Relaxed point defects in MgZnSi2As4 (I-4)

Each is one defect in a periodic cell, named by the atoms that it adds and removes. Nearby atoms may have rearranged, and its site needn't be the most stable one. Unless it was free, the lattice is the bulk crystal's, which may come from another functional.

Rh in place of one Si atom (As24Mg6RhSi11Zn6, charge +3), relaxed in r2SCAN:
48
Lattice="2.8709 -8.6127 -5.4465 2.8709 8.6127 -5.4465 8.6127 -2.8709 5.4465" pbc="T T T"
Zn 5.647 -2.856 -8.187
Zn 5.728 2.856 -8.164
As 4.363 -4.452 -6.864
As 7.138 -1.318 -6.927
As 4.326 1.308 -6.834
Mg 8.593 -2.902 -5.536
Si 5.734 -0.057 -5.5
Mg 2.873 -8.599 -5.444
Si 5.713 -5.711 -5.413
Mg 2.869 -2.904 -5.434
Si 11.461 0.002 -5.437
Mg 2.871 2.853 -5.364
Mg 8.589 2.882 -5.411
As 7.075 -4.35 -4.075
As 12.759 -4.304 -4.061
As 4.463 -1.412 -4.053
As 10.16 -1.445 -4.101
As 4.429 -7.123 -4.046
As 7.004 1.294 -4.022
As 4.53 4.433 -4.018
Rh 5.735 2.849 -2.771
Si 5.739 -8.578 -2.741
Zn 8.576 -5.755 -2.702
Si 5.79 -2.897 -2.724
Si 11.44 -2.878 -2.686
Zn 2.889 -0.062 -2.749
Zn 8.703 -0.044 -2.707
Si 11.492 2.864 -2.697
As 7.273 4.082 -1.504
As 10.003 -9.89 -1.361
As 7.19 -7.309 -1.366
As 4.259 -4.166 -1.426
As 9.978 -4.197 -1.371
As 1.477 -1.553 -1.391
As 7.27 -1.596 -1.41
As 4.229 1.638 -1.43
As 10.012 1.566 -1.374
Mg 5.805 0.021 -0.063
Si 8.621 -2.888 0.048
Si 2.926 -2.813 -0.046
Si 8.621 2.848 0.047
As 9.885 -7.229 1.414
As 7.307 -4.276 1.428
As 9.902 -1.491 1.448
As 4.194 -1.425 1.372
As 7.305 1.485 1.414
Zn 5.786 -2.773 2.682
Si 8.594 -0.005 2.742

Rh in place of one Si atom (As24Mg6RhSi11Zn6, charge -3, atomic moments summing to 1.3 μB), loosely relaxed in r2SCAN:
48
Lattice="2.8709 -8.6127 -5.4465 2.8709 8.6127 -5.4465 8.6127 -2.8709 5.4465" pbc="T T T"
Zn 5.88 -2.914 -8.205
Zn 5.685 2.868 -8.052
As 4.352 -4.398 -6.852
As 7.208 -1.339 -6.822
As 4.35 1.241 -6.751
Si 5.633 -5.842 -5.455
Mg 8.68 -3.035 -5.549
Mg 14.348 -2.86 -5.439
Si 5.84 -0.029 -5.388
Mg 8.531 2.822 -5.38
Mg 2.964 2.934 -5.38
Si 5.687 5.756 -5.4
As 6.985 -4.393 -4.118
As 10.199 -1.45 -4.081
As 4.425 -1.416 -4.066
As 12.874 -4.367 -3.977
As 6.974 1.409 -3.96
As 4.573 4.298 -3.983
As 4.355 -7.137 -3.946
Zn 8.6 -5.749 -2.79
Si 5.707 -2.913 -2.759
Zn 2.741 -0.074 -2.753
Zn 8.589 -0.023 -2.824
Si 5.758 -8.623 -2.72
Si 11.529 -2.884 -2.723
Si 11.43 2.842 -2.71
Rh 5.757 2.847 -2.403
As 4.009 1.505 -1.465
As 7.465 4.241 -1.461
As 10.076 -9.833 -1.405
As 7.226 -7.289 -1.387
As 9.982 -4.161 -1.436
As 4.243 -4.146 -1.353
As 1.408 -1.597 -1.408
As 7.19 -1.59 -1.447
As 10.004 1.498 -1.391
Mg 5.711 0.148 -0.188
Si 8.613 -8.615 -0.006
Mg 11.441 -5.741 -0.016
Si 8.585 -2.857 -0.049
Si 8.713 2.955 -0.024
As 9.885 -1.452 1.344
As 4.217 -1.403 1.341
As 7.336 1.526 1.301
As 9.895 -7.229 1.423
As 7.312 -4.259 1.365
Zn 5.83 -2.757 2.709
Si 8.63 0.078 2.676

Rh in place of one Si atom (As24Mg6RhSi11Zn6, charge -2, atomic moments summing to 2 μB), relaxed in r2SCAN:
48
Lattice="2.8709 -8.6127 -5.4465 2.8709 8.6127 -5.4465 8.6127 -2.8709 5.4465" pbc="T T T"
Mg 5.74 -0.002 -10.88
Zn 5.795 -2.906 -8.209
Si 8.62 -0.024 -8.168
Zn 5.707 2.87 -8.098
As 7.182 -1.369 -6.858
As 4.364 -4.443 -6.833
As 4.361 1.244 -6.792
Si 5.827 -0.054 -5.452
Mg 2.898 2.901 -5.463
Si 5.677 5.787 -5.463
Si 5.7 -5.813 -5.427
Mg 8.657 -2.937 -5.446
Mg 8.569 2.85 -5.431
As 7.008 -4.368 -4.06
As 4.451 -1.394 -4.061
As 7.058 1.331 -4.075
As 4.446 4.378 -4.114
As 4.393 -7.143 -3.978
As 12.822 -4.363 -4.006
As 10.211 -1.413 -4.044
Zn 8.612 -5.748 -2.751
Zn 8.612 -0.012 -2.777
Si 5.726 -2.884 -2.732
Si 11.511 -2.884 -2.718
Zn 2.876 0.033 -2.724
Rh 5.738 2.861 -2.737
Si 11.453 2.878 -2.73
Zn 8.597 5.744 -2.671
As 1.453 -1.531 -1.454
As 10.029 -9.888 -1.396
As 7.231 -7.314 -1.394
As 9.996 -4.164 -1.4
As 4.241 -4.135 -1.37
As 7.216 -1.573 -1.409
As 4.203 1.571 -1.379
As 9.99 1.567 -1.411
As 7.267 4.159 -1.383
Si 8.621 -8.614 0.003
Mg 11.482 -5.743 -0.002
Si 8.6 -2.859 -0.006
Mg 5.721 0.042 -0.041
Si 8.647 2.919 0.001
As 9.908 -7.217 1.416
As 7.295 -4.251 1.383
As 4.181 -1.47 1.381
As 9.909 -1.451 1.373
As 7.333 1.493 1.369
Si 8.624 0.027 2.712

Rh in place of one Si atom (As24Mg6RhSi11Zn6, atomic moments summing to 0.7 μB), relaxed in r2SCAN:
48
Lattice="2.8709 -8.6127 -5.4465 2.8709 8.6127 -5.4465 8.6127 -2.8709 5.4465" pbc="T T T"
Zn 5.776 -2.873 -8.167
Zn 5.717 2.87 -8.13
As 4.358 -4.428 -6.863
As 7.166 -1.302 -6.848
As 4.335 1.275 -6.829
Si 5.702 -5.769 -5.458
Mg 8.623 -2.931 -5.504
Si 5.737 -0.029 -5.449
Mg 2.895 2.866 -5.412
Mg 8.578 2.883 -5.402
As 7.031 -4.371 -4.086
As 4.435 -1.425 -4.062
As 10.184 -1.427 -4.091
As 4.412 -7.123 -4.026
As 12.81 -4.348 -4.043
As 6.998 1.374 -4.033
As 4.508 4.35 -4.043
Zn 2.805 -0.082 -2.75
Zn 8.618 -0.033 -2.752
Si 5.743 -8.586 -2.725
Zn 8.598 -5.738 -2.734
Si 5.743 -2.896 -2.747
Si 11.481 -2.884 -2.725
Si 11.464 2.856 -2.72
Rh 5.742 2.861 -2.647
As 4.149 1.533 -1.474
As 7.331 4.201 -1.483
As 10.034 -9.857 -1.388
As 7.212 -7.288 -1.378
As 4.261 -4.163 -1.393
As 9.996 -4.171 -1.403
As 1.44 -1.594 -1.383
As 7.217 -1.591 -1.42
As 9.999 1.544 -1.4
Mg 5.757 0.052 -0.088
Mg 11.482 -11.466 -0.001
Si 8.605 -8.598 -0.002
Mg 11.461 -5.758 -0.013
Si 8.605 -2.873 -0.016
Si 2.894 -2.843 -0.001
Si 8.649 2.893 -0.009
As 9.9 -7.226 1.414
As 7.316 -4.251 1.403
As 9.893 -1.477 1.393
As 4.192 -1.411 1.374
As 7.309 1.51 1.361
Zn 5.802 -2.769 2.706
Si 8.612 0.035 2.694

Rh in place of one Si atom (As24Mg6RhSi11Zn6, charge +2, atomic moments summing to 0.6 μB), relaxed in r2SCAN:
48
Lattice="2.8709 -8.6127 -5.4465 2.8709 8.6127 -5.4465 8.6127 -2.8709 5.4465" pbc="T T T"
Mg 5.745 0.008 -10.88
Zn 5.679 -2.865 -8.158
Zn 5.722 2.861 -8.158
As 7.143 -1.321 -6.887
As 4.358 -4.451 -6.836
As 4.339 1.294 -6.827
Mg 8.592 -2.901 -5.489
Si 5.736 -0.048 -5.474
Si 5.72 -5.713 -5.392
Mg 2.868 -2.888 -5.419
Si 11.47 0.004 -5.426
Mg 2.871 2.852 -5.397
Mg 8.597 2.893 -5.411
As 12.769 -4.327 -4.052
As 10.181 -1.441 -4.081
As 4.43 -7.131 -4.034
As 7.068 -4.35 -4.034
As 4.461 -1.407 -4.035
As 7.02 1.318 -4.022
As 4.497 4.411 -4.031
Rh 5.732 2.854 -2.758
Si 5.737 -8.588 -2.719
Zn 8.592 -5.749 -2.678
Si 5.773 -2.882 -2.709
Si 11.46 -2.885 -2.687
Zn 2.887 -0.033 -2.744
Zn 8.687 -0.046 -2.706
Si 11.49 2.876 -2.709
As 7.25 4.102 -1.464
As 10.002 -9.897 -1.356
As 7.198 -7.313 -1.354
As 4.258 -4.168 -1.408
As 9.997 -4.185 -1.36
As 1.478 -1.551 -1.39
As 7.252 -1.58 -1.39
As 4.24 1.629 -1.403
As 10.012 1.575 -1.384
Si 8.625 -2.874 0.035
Si 2.909 -2.825 -0.031
Mg 5.79 0.016 -0.024
Si 8.623 2.844 0.045
As 9.894 -7.225 1.422
As 7.313 -4.26 1.421
As 9.905 -1.474 1.441
As 4.179 -1.435 1.392
As 7.304 1.488 1.429
Zn 5.772 -2.8 2.697
Si 8.598 -0.003 2.75

Tl in place of one Mg atom (As24Mg5Si12TlZn6, charge +1), loosely relaxed in r2SCAN:
48
Lattice="2.8709 -8.6127 -5.4465 2.8709 8.6127 -5.4465 8.6127 -2.8709 5.4465" pbc="T T T"
Tl 5.747 -0.007 -10.88
Si 8.624 -0.03 -8.159
Zn 5.78 -2.904 -8.134
Zn 5.698 2.912 -8.129
As 4.346 -4.464 -6.834
As 7.138 -1.303 -6.834
As 4.356 1.289 -6.842
Si 5.757 -5.747 -5.467
Mg 8.607 -2.884 -5.435
Si 5.748 -0.003 -5.449
Si 11.475 0.002 -5.433
Si 5.741 5.732 -5.433
As 4.45 -1.398 -4.066
As 10.186 -1.398 -4.056
As 7.045 1.391 -4.057
As 4.438 4.338 -4.056
As 4.466 -7.078 -3.98
As 7.031 -4.362 -4.041
As 12.754 -4.415 -3.99
Zn 2.904 0.033 -2.767
Si 11.453 2.863 -2.752
Zn 8.586 5.692 -2.763
Zn 8.618 -5.741 -2.728
Si 5.739 -2.869 -2.733
Si 11.474 -2.856 -2.717
Zn 8.608 -0.001 -2.732
Si 5.744 2.863 -2.739
As 9.953 -9.899 -1.458
As 1.529 -1.597 -1.467
As 7.233 -7.329 -1.403
As 10.005 -4.17 -1.402
As 4.261 -4.15 -1.389
As 7.222 -1.576 -1.408
As 4.275 1.567 -1.401
As 10.007 1.571 -1.403
As 7.209 4.164 -1.399
Mg 5.738 -5.751 -0.02
Mg 11.486 -5.739 -0.011
Si 8.609 -2.872 -0.018
Mg 5.752 -0.005 -0.009
Mg 11.483 -0.005 -0.013
Si 8.599 2.855 -0.032
As 9.909 -7.209 1.389
As 7.311 -4.267 1.369
As 4.169 -1.476 1.387
As 9.911 -1.484 1.381
As 7.319 1.477 1.393
Si 8.635 -0.003 2.697

Tl in place of one Mg atom (As24Mg5Si12TlZn6, charge -1), relaxed in r2SCAN:
48
Lattice="2.8709 -8.6127 -5.4465 2.8709 8.6127 -5.4465 8.6127 -2.8709 5.4465" pbc="T T T"
Zn 5.697 -2.826 -8.133
As 7.146 -1.266 -6.855
As 4.309 -4.393 -6.809
As 4.345 1.318 -6.822
Si 5.783 0.032 -5.455
Si 11.421 -0.035 -5.472
Si 5.697 -5.723 -5.428
Mg 8.583 -2.855 -5.436
Mg 8.712 2.826 -5.376
Mg 2.868 2.879 -5.407
Mg 2.853 -2.835 -5.326
As 4.384 -7.183 -4.137
As 7.031 -4.345 -4.047
As 12.704 -4.311 -3.961
As 10.133 -1.39 -4.013
As 4.482 -1.321 -4.04
As 7.041 1.439 -4.018
As 4.426 4.4 -4.036
Si 5.718 -8.6 -2.786
Zn 2.864 -5.761 -2.778
Zn 8.583 -5.707 -2.675
Si 5.737 -2.878 -2.727
Si 11.428 -2.857 -2.661
Zn 8.608 0.04 -2.674
Zn 2.826 0.149 -2.699
Si 5.729 2.923 -2.717
Si 11.478 2.851 -2.746
Zn 8.591 5.793 -2.687
As 2.124 -2.128 -2.077
As 9.971 -9.876 -1.365
As 7.192 -7.344 -1.417
As 4.391 -4.305 -1.394
As 7.198 -1.567 -1.379
As 4.254 1.635 -1.373
As 7.214 4.199 -1.371
As 9.965 -4.146 -1.306
As 10.009 1.622 -1.329
Si 2.97 -2.965 -0.041
Mg 5.717 0.016 -0.011
Si 8.557 -2.85 0.051
Si 8.58 2.907 0.058
As 9.839 -7.268 1.35
As 4.175 -1.485 1.371
As 9.836 -1.405 1.433
As 7.25 1.512 1.413
As 7.294 -4.229 1.478
Si 8.534 0.061 2.763
Tl 8.784 -3.34 4.985

Tl in place of one Mg atom (As24Mg5Si12TlZn6, atomic moments summing to 0.4 μB), relaxed in r2SCAN:
48
Lattice="2.8709 -8.6127 -5.4465 2.8709 8.6127 -5.4465 8.6127 -2.8709 5.4465" pbc="T T T"
Zn 5.702 2.882 -8.171
Zn 5.789 -2.898 -8.149
As 4.356 -4.458 -6.845
As 7.147 -1.295 -6.845
As 4.345 1.292 -6.847
Si 5.749 -5.747 -5.456
Si 5.745 -0.002 -5.464
Mg 8.621 -2.862 -5.444
Mg 8.608 2.858 -5.443
As 7.046 -4.345 -4.064
As 4.446 -1.399 -4.082
As 10.201 -1.38 -4.067
As 4.451 4.338 -4.066
As 4.467 -7.086 -3.994
As 12.726 -4.435 -3.956
As 7.034 1.385 -4.048
Zn 2.914 0.034 -2.79
Zn 8.575 5.717 -2.776
Si 5.746 -8.615 -2.729
Zn 8.615 -5.743 -2.746
Si 5.732 -2.882 -2.743
Si 11.471 -2.865 -2.726
Zn 8.613 -0.004 -2.738
Si 5.738 2.861 -2.733
As 9.899 -9.821 -1.503
As 1.615 -1.666 -1.516
As 7.204 -7.291 -1.409
As 4.283 -4.205 -1.407
As 9.985 -4.156 -1.405
As 7.214 -1.578 -1.416
As 4.264 1.567 -1.397
As 10.009 1.581 -1.407
As 7.213 4.173 -1.406
Si 8.595 -8.578 -0.026
Mg 11.481 -5.732 -0.041
Si 2.906 -2.911 -0.023
Si 8.585 -2.876 -0.009
Mg 5.737 -0.02 -0.019
Mg 11.475 -0.003 -0.006
Si 8.592 2.861 -0.024
As 9.915 -7.215 1.365
As 7.308 -4.271 1.402
As 4.155 -1.482 1.369
As 9.894 -1.478 1.387
As 7.301 1.467 1.369
Si 8.619 -5.764 2.685
Si 8.613 0.024 2.688
Tl 8.594 -2.911 5.355
